Relaxed point defects in Ca3VN3 (Cmcm)

Each is one defect in a periodic cell, named by the atoms that it adds and removes. Nearby atoms may have rearranged, and its site needn't be the most stable one. Unless it was free, the lattice is the bulk crystal's, which may come from another functional.

N in place of one Ca atom (Ca23N25V8, charge -1), loosely relaxed in r2SCAN:
56
Lattice="-8.4902 0 5.0526 -8.4902 0 -5.0526 0 -10.329 0" pbc="T T T"
N -8.49 -7.364 -3.796
Ca -10.501 -6.331 -3.802
Ca -6.474 -6.335 -3.801
N -10.202 -3.912 -3.796
N -6.779 -3.914 -3.796
V -8.49 -3.256 -3.796
N -8.485 -1.495 -3.797
V -8.499 -7.345 -1.872
Ca -10.885 -9.148 -1.376
Ca -6.091 -9.141 -1.373
N -6.915 -6.559 -1.375
N -10.079 -6.55 -1.374
Ca -8.488 -1.068 -1.368
Ca -12.738 -6.312 -1.268
Ca -4.245 -6.311 -1.269
Ca -10.302 -4.002 -1.293
Ca -6.678 -4.015 -1.294
N -12.74 -3.885 -1.274
N -4.241 -3.884 -1.274
V -12.737 -2.058 -1.271
V -4.245 -2.056 -1.272
N -14.384 -1.308 -1.269
N -11.088 -1.311 -1.272
N -5.892 -1.306 -1.271
N -2.595 -1.311 -1.271
Ca -14.586 -9.143 -1.163
Ca -2.4 -9.149 -1.164
N -8.49 -9.017 -1.19
Ca -10.208 -6.409 1.249
Ca -8.488 -9.306 1.252
N -14.019 -9.179 1.257
N -2.963 -9.191 1.257
N -10.87 -9.01 1.255
N -6.107 -9.005 1.257
V -12.519 -8.288 1.256
V -4.455 -8.288 1.257
N -12.565 -6.442 1.257
Ca -6.767 -6.412 1.251
N -4.407 -6.442 1.263
Ca -12.677 -4.032 1.253
N -10.108 -3.984 1.259
N -6.872 -3.988 1.256
Ca -4.309 -4.031 1.253
V -8.489 -3.183 1.257
N -8.488 -1.368 1.254
Ca -14.608 -1.199 1.257
Ca -2.363 -1.207 1.256
Ca -10.921 -1.131 1.255
Ca -6.055 -1.124 1.256
N -8.494 -9.012 3.698
Ca -10.291 -4.001 3.81
Ca -6.689 -4.01 3.81
N -10.082 -6.554 3.874
N -6.918 -6.557 3.879
Ca -8.488 -1.066 3.879
V -8.502 -7.342 4.384

N in place of one Ca atom (Ca23N25V8, charge -3), loosely relaxed in r2SCAN:
56
Lattice="-8.4902 0 5.0526 -8.4902 0 -5.0526 0 -10.329 0" pbc="T T T"
Ca -10.366 -6.483 -3.857
Ca -6.617 -6.48 -3.858
N -10.179 -3.958 -3.81
N -6.802 -3.96 -3.811
V -8.49 -3.272 -3.806
N -8.488 -1.503 -3.795
N -8.491 -7.45 -3.286
V -8.492 -7.283 -1.61
Ca -10.844 -9.116 -1.353
Ca -6.138 -9.113 -1.351
Ca -12.688 -6.321 -1.278
Ca -4.288 -6.322 -1.28
Ca -10.296 -4.043 -1.294
Ca -6.685 -4.048 -1.295
N -12.727 -3.87 -1.281
N -4.254 -3.872 -1.281
V -12.731 -2.052 -1.279
V -4.252 -2.054 -1.278
N -14.381 -1.303 -1.261
N -11.088 -1.295 -1.292
N -5.893 -1.292 -1.291
N -2.601 -1.308 -1.262
Ca -8.489 -1.05 -1.341
Ca -14.592 -9.129 -1.193
Ca -2.386 -9.136 -1.195
N -10.168 -6.483 -1.225
N -6.815 -6.486 -1.224
N -8.492 -9.054 -1.009
N -14.112 -9.157 1.236
N -2.871 -9.163 1.235
Ca -10.25 -6.38 1.225
Ca -6.732 -6.385 1.224
Ca -12.752 -4.083 1.246
Ca -4.234 -4.081 1.247
N -6.847 -3.91 1.248
Ca -10.912 -1.173 1.249
Ca -6.065 -1.171 1.25
Ca -8.491 -9.243 1.287
N -10.963 -9.085 1.271
N -6.017 -9.083 1.273
V -12.58 -8.306 1.251
V -4.4 -8.306 1.252
N -12.654 -6.469 1.266
N -4.327 -6.469 1.268
N -10.134 -3.906 1.25
V -8.49 -3.151 1.253
N -8.489 -1.352 1.301
Ca -14.618 -1.165 1.252
Ca -2.358 -1.173 1.251
N -8.49 -9.011 3.654
V -8.491 -7.216 3.658
N -10.162 -6.478 3.791
N -6.819 -6.48 3.79
Ca -10.313 -4.025 3.78
Ca -6.667 -4.029 3.78
Ca -8.49 -1.059 3.874

N in place of one V atom (Ca24N25V7, charge +2), loosely relaxed in r2SCAN:
56
Lattice="-8.4902 0 5.0526 -8.4902 0 -5.0526 0 -10.329 0" pbc="T T T"
Ca -8.484 -9.311 -3.791
Ca -10.294 -6.448 -3.79
Ca -6.692 -6.436 -3.79
N -9.671 -3.538 -3.794
N -7.278 -3.533 -3.783
N -8.477 -2.907 -3.787
N -8.48 -1.469 -3.785
Ca -14.547 -9.162 -1.258
Ca -10.934 -9.166 -1.271
Ca -6.055 -9.161 -1.268
Ca -2.444 -9.163 -1.258
N -8.495 -9.04 -1.284
V -8.496 -7.207 -1.285
N -10.124 -6.415 -1.303
N -6.869 -6.415 -1.305
Ca -12.74 -6.303 -1.265
Ca -4.252 -6.302 -1.265
Ca -10.291 -3.971 -1.291
Ca -6.692 -3.97 -1.291
N -12.74 -3.878 -1.27
N -4.244 -3.877 -1.265
V -12.733 -2.059 -1.268
V -4.241 -2.058 -1.263
N -14.396 -1.335 -1.259
N -11.069 -1.338 -1.274
N -5.902 -1.331 -1.267
N -2.577 -1.336 -1.255
Ca -8.486 -1.113 -1.25
Ca -8.491 -9.218 1.261
N -14.384 -9.056 1.262
N -2.596 -9.059 1.262
N -11.094 -9.044 1.261
N -5.888 -9.037 1.263
V -12.739 -8.29 1.262
V -4.24 -8.29 1.263
N -12.753 -6.461 1.262
N -4.231 -6.462 1.262
Ca -10.289 -6.4 1.263
Ca -6.698 -6.402 1.262
Ca -12.551 -4.065 1.259
Ca -4.454 -4.069 1.26
N -10.133 -3.909 1.262
N -6.863 -3.912 1.263
V -8.497 -3.142 1.26
N -8.497 -1.331 1.265
Ca -14.527 -1.216 1.262
Ca -10.93 -1.176 1.261
Ca -6.063 -1.165 1.262
Ca -2.441 -1.222 1.261
N -8.496 -9.04 3.806
V -8.497 -7.208 3.808
N -10.124 -6.417 3.832
N -6.871 -6.415 3.831
Ca -10.286 -3.973 3.808
Ca -6.699 -3.973 3.81
Ca -8.488 -1.113 3.773

N in place of one V atom (Ca24N25V7, charge -2), loosely relaxed in r2SCAN:
56
Lattice="-8.4902 0 5.0526 -8.4902 0 -5.0526 0 -10.329 0" pbc="T T T"
Ca -8.377 -9.087 -3.802
Ca -10.396 -6.478 -3.798
Ca -6.586 -6.289 -3.798
N -10.563 -4.066 -3.794
N -6.375 -3.967 -3.794
N -9.367 -3.572 -3.795
N -8.514 -0.928 -3.794
Ca -6.677 -3.942 -1.471
Ca -10.274 -3.955 -1.372
Ca -8.505 -1.107 -1.404
Ca -6.051 -9.198 -1.312
Ca -10.885 -9.136 -1.284
Ca -2.393 -9.135 -1.259
V -8.473 -7.169 -1.27
N -10.13 -6.425 -1.302
N -6.832 -6.422 -1.273
Ca -12.745 -6.251 -1.26
Ca -4.252 -6.252 -1.28
N -12.706 -3.845 -1.3
N -4.209 -3.845 -1.251
V -12.727 -2.045 -1.297
V -4.232 -2.045 -1.252
N -14.397 -1.323 -1.267
N -11.071 -1.285 -1.301
N -5.901 -1.322 -1.282
Ca -14.538 -9.199 -1.228
N -8.47 -8.98 -1.236
N -2.577 -1.283 -1.249
Ca -15.17 -3.942 -1.057
N -6.852 -3.874 1.241
Ca -8.462 -9.229 1.251
N -11.022 -9.081 1.255
N -5.922 -9.104 1.255
N -14.315 -9.003 1.256
N -2.645 -8.962 1.255
V -12.665 -8.301 1.257
V -4.313 -8.287 1.257
N -12.631 -6.502 1.259
N -4.322 -6.477 1.259
Ca -10.257 -6.335 1.253
Ca -6.727 -6.294 1.252
Ca -12.628 -4.042 1.255
Ca -4.399 -4.046 1.254
N -10.09 -3.908 1.25
V -8.481 -3.112 1.258
Ca -14.733 -1.467 1.254
N -8.502 -1.296 1.253
Ca -10.916 -1.188 1.25
Ca -6.082 -1.221 1.25
Ca -2.311 -1.15 1.253
N -8.467 -8.98 3.737
V -8.472 -7.168 3.773
N -10.129 -6.425 3.813
N -6.832 -6.42 3.783
Ca -10.27 -3.956 3.892
Ca -8.508 -1.106 3.918

N in place of one V atom (Ca24N25V7, charge -4), loosely relaxed in r2SCAN:
56
Lattice="-8.4902 0 5.0526 -8.4902 0 -5.0526 0 -10.329 0" pbc="T T T"
Ca -8.46 -9.035 -3.802
Ca -10.373 -6.341 -3.798
Ca -6.615 -6.228 -3.797
N -9.397 -3.911 -3.806
Ca -10.584 -1.575 -3.801
N -8.4 -0.859 -3.794
Ca -6.691 -3.92 -1.53
Ca -10.288 -3.978 -1.442
Ca -8.46 -1.085 -1.414
Ca -10.904 -9.183 -1.336
Ca -6.08 -9.136 -1.317
V -8.5 -7.151 -1.258
N -10.171 -6.436 -1.264
N -6.848 -6.415 -1.281
Ca -12.722 -6.229 -1.276
Ca -4.23 -6.227 -1.264
N -12.74 -3.829 -1.275
N -4.241 -3.829 -1.271
V -12.709 -2.035 -1.296
V -4.214 -2.033 -1.25
N -14.366 -1.263 -1.272
N -11.023 -1.317 -1.313
N -5.869 -1.262 -1.273
Ca -2.412 -9.184 -1.208
Ca -14.567 -9.137 -1.217
N -8.494 -8.966 -1.224
N -2.526 -1.317 -1.238
Ca -15.19 -3.925 -1
N -6.875 -3.894 1.243
Ca -10.887 -1.206 1.249
Ca -8.491 -9.226 1.253
N -11.042 -9.11 1.256
N -5.944 -9.093 1.254
N -14.322 -8.96 1.254
N -2.634 -8.928 1.253
V -12.667 -8.285 1.258
V -4.312 -8.286 1.257
N -12.631 -6.489 1.258
N -4.368 -6.495 1.259
Ca -10.262 -6.329 1.253
Ca -6.74 -6.306 1.251
Ca -4.433 -4.052 1.254
Ca -12.583 -4.018 1.254
N -2.276 -4.039 1.257
N -14.781 -3.943 1.258
N -10.08 -3.914 1.257
V -8.478 -3.115 1.255
Ca -14.677 -1.411 1.258
N -8.475 -1.285 1.253
Ca -6.05 -1.19 1.255
N -8.49 -8.966 3.73
V -8.498 -7.153 3.758
N -10.169 -6.44 3.772
N -6.847 -6.416 3.789
Ca -8.46 -1.087 3.927
Ca -10.286 -3.981 3.952

N in place of one V atom (Ca24N25V7, charge +1, atomic moments summing to 0.6 μB), loosely relaxed in r2SCAN:
56
Lattice="-8.4902 0 5.0526 -8.4902 0 -5.0526 0 -10.329 0" pbc="T T T"
Ca -8.493 -9.35 -3.781
Ca -10.281 -6.413 -3.797
Ca -6.699 -6.417 -3.799
N -9.729 -3.552 -3.792
N -7.257 -3.552 -3.794
N -8.493 -1.439 -3.724
N -8.493 -2.908 -3.577
Ca -10.261 -3.946 -1.36
Ca -6.721 -3.947 -1.361
Ca -14.544 -9.164 -1.257
Ca -10.926 -9.168 -1.275
Ca -6.055 -9.168 -1.274
Ca -2.436 -9.163 -1.258
N -8.491 -9.042 -1.278
V -8.491 -7.214 -1.287
N -10.118 -6.423 -1.313
N -6.863 -6.424 -1.315
Ca -12.725 -6.287 -1.269
Ca -4.257 -6.288 -1.269
N -12.74 -3.872 -1.277
N -4.241 -3.874 -1.278
V -12.741 -2.052 -1.271
V -4.243 -2.053 -1.271
N -14.397 -1.319 -1.268
N -11.088 -1.316 -1.264
N -5.896 -1.317 -1.263
N -2.588 -1.318 -1.269
Ca -8.491 -1.147 -1.268
Ca -6.693 -6.385 1.249
Ca -12.548 -4.055 1.248
Ca -4.435 -4.055 1.249
Ca -8.492 -9.231 1.26
N -14.382 -9.051 1.26
N -2.601 -9.052 1.259
N -11.096 -9.042 1.258
N -5.887 -9.042 1.26
V -12.741 -8.286 1.258
V -4.242 -8.287 1.259
N -12.754 -6.457 1.257
N -4.226 -6.457 1.257
Ca -10.288 -6.385 1.25
N -10.13 -3.912 1.254
N -6.854 -3.911 1.253
V -8.492 -3.146 1.275
Ca -14.566 -1.256 1.259
N -8.491 -1.332 1.27
Ca -2.42 -1.255 1.258
Ca -10.921 -1.177 1.258
Ca -6.061 -1.177 1.259
N -8.49 -9.05 3.796
V -8.491 -7.218 3.798
N -10.12 -6.429 3.821
N -6.862 -6.431 3.818
Ca -10.275 -3.97 3.842
Ca -6.707 -3.974 3.842
Ca -8.492 -1.153 3.813

N in place of one V atom (Ca24N25V7, charge -1, atomic moments summing to 0.6 μB), loosely relaxed in r2SCAN:
56
Lattice="-8.4902 0 5.0526 -8.4902 0 -5.0526 0 -10.329 0" pbc="T T T"
Ca -8.376 -9.125 -3.799
Ca -10.387 -6.498 -3.796
Ca -6.6 -6.289 -3.798
N -6.389 -3.961 -3.8
N -10.519 -3.945 -3.794
N -9.361 -3.574 -3.78
N -8.539 -1.001 -3.801
Ca -6.651 -3.947 -1.466
Ca -8.494 -1.089 -1.389
Ca -6.045 -9.195 -1.308
Ca -10.887 -9.132 -1.285
Ca -2.399 -9.133 -1.262
V -8.478 -7.157 -1.277
N -10.128 -6.385 -1.315
N -6.842 -6.408 -1.268
Ca -12.761 -6.267 -1.261
Ca -4.271 -6.266 -1.282
Ca -10.292 -3.958 -1.251
N -12.683 -3.856 -1.317
V -12.713 -2.05 -1.295
N -14.381 -1.327 -1.278
N -11.054 -1.298 -1.294
N -5.892 -1.328 -1.269
N -2.563 -1.298 -1.252
Ca -14.535 -9.195 -1.238
N -8.471 -8.969 -1.244
N -4.193 -3.855 -1.226
V -4.223 -2.049 -1.249
Ca -15.136 -3.946 -1.079
Ca -8.461 -9.215 1.253
N -14.313 -9.068 1.253
N -11.019 -9.078 1.252
N -5.918 -9.092 1.252
N -2.636 -8.962 1.253
V -12.676 -8.328 1.254
V -4.306 -8.284 1.254
N -12.653 -6.523 1.255
N -4.306 -6.469 1.255
Ca -10.275 -6.379 1.256
Ca -6.721 -6.307 1.255
Ca -12.64 -4.054 1.258
Ca -4.444 -4.051 1.255
N -10.095 -3.916 1.257
N -6.862 -3.868 1.25
V -8.484 -3.104 1.256
Ca -14.731 -1.467 1.252
N -8.501 -1.295 1.253
Ca -10.922 -1.179 1.253
Ca -6.073 -1.211 1.252
Ca -2.341 -1.115 1.254
N -8.472 -8.969 3.747
V -8.477 -7.157 3.786
N -10.127 -6.385 3.833
N -6.842 -6.407 3.78
Ca -10.292 -3.957 3.766
Ca -8.493 -1.086 3.89

N in place of one V atom (Ca24N25V7, charge -3, atomic moments summing to 0.7 μB), loosely relaxed in r2SCAN:
56
Lattice="-8.4902 0 5.0526 -8.4902 0 -5.0526 0 -10.329 0" pbc="T T T"
Ca -8.41 -9.051 -3.801
Ca -10.387 -6.404 -3.799
Ca -6.581 -6.266 -3.799
N -9.406 -3.709 -3.799
N -8.436 -0.88 -3.791
Ca -6.683 -3.932 -1.513
Ca -10.289 -3.955 -1.412
Ca -8.486 -1.094 -1.411
Ca -10.887 -9.164 -1.313
Ca -6.062 -9.169 -1.315
V -8.486 -7.158 -1.263
N -10.148 -6.425 -1.291
N -6.841 -6.416 -1.277
Ca -12.737 -6.24 -1.267
Ca -4.246 -6.239 -1.275
N -12.724 -3.836 -1.286
N -4.23 -3.836 -1.264
V -12.729 -2.039 -1.294
V -4.235 -2.039 -1.256
N -14.391 -1.292 -1.27
N -11.056 -1.303 -1.307
N -5.896 -1.29 -1.279
Ca -14.551 -9.17 -1.224
Ca -2.397 -9.164 -1.227
N -8.476 -8.969 -1.228
N -2.561 -1.302 -1.245
Ca -15.175 -3.933 -1.02
N -6.863 -3.885 1.25
Ca -10.897 -1.199 1.249
Ca -8.474 -9.237 1.252
N -11.024 -9.098 1.256
N -5.935 -9.1 1.256
N -14.307 -8.988 1.255
N -2.646 -8.966 1.256
V -12.656 -8.295 1.257
V -4.314 -8.293 1.257
N -12.617 -6.498 1.258
N -4.34 -6.491 1.258
Ca -10.249 -6.335 1.253
Ca -6.731 -6.299 1.252
N -14.809 -3.974 1.258
Ca -12.598 -4.027 1.254
Ca -4.424 -4.046 1.253
N -2.212 -4.048 1.257
N -10.086 -3.917 1.256
V -8.481 -3.122 1.256
Ca -14.697 -1.436 1.252
Ca -2.196 -1.359 1.251
N -8.486 -1.301 1.255
Ca -6.066 -1.208 1.252
N -8.476 -8.971 3.733
V -8.486 -7.16 3.764
N -10.147 -6.427 3.801
N -6.841 -6.417 3.784
Ca -10.287 -3.957 3.925
Ca -8.487 -1.094 3.928
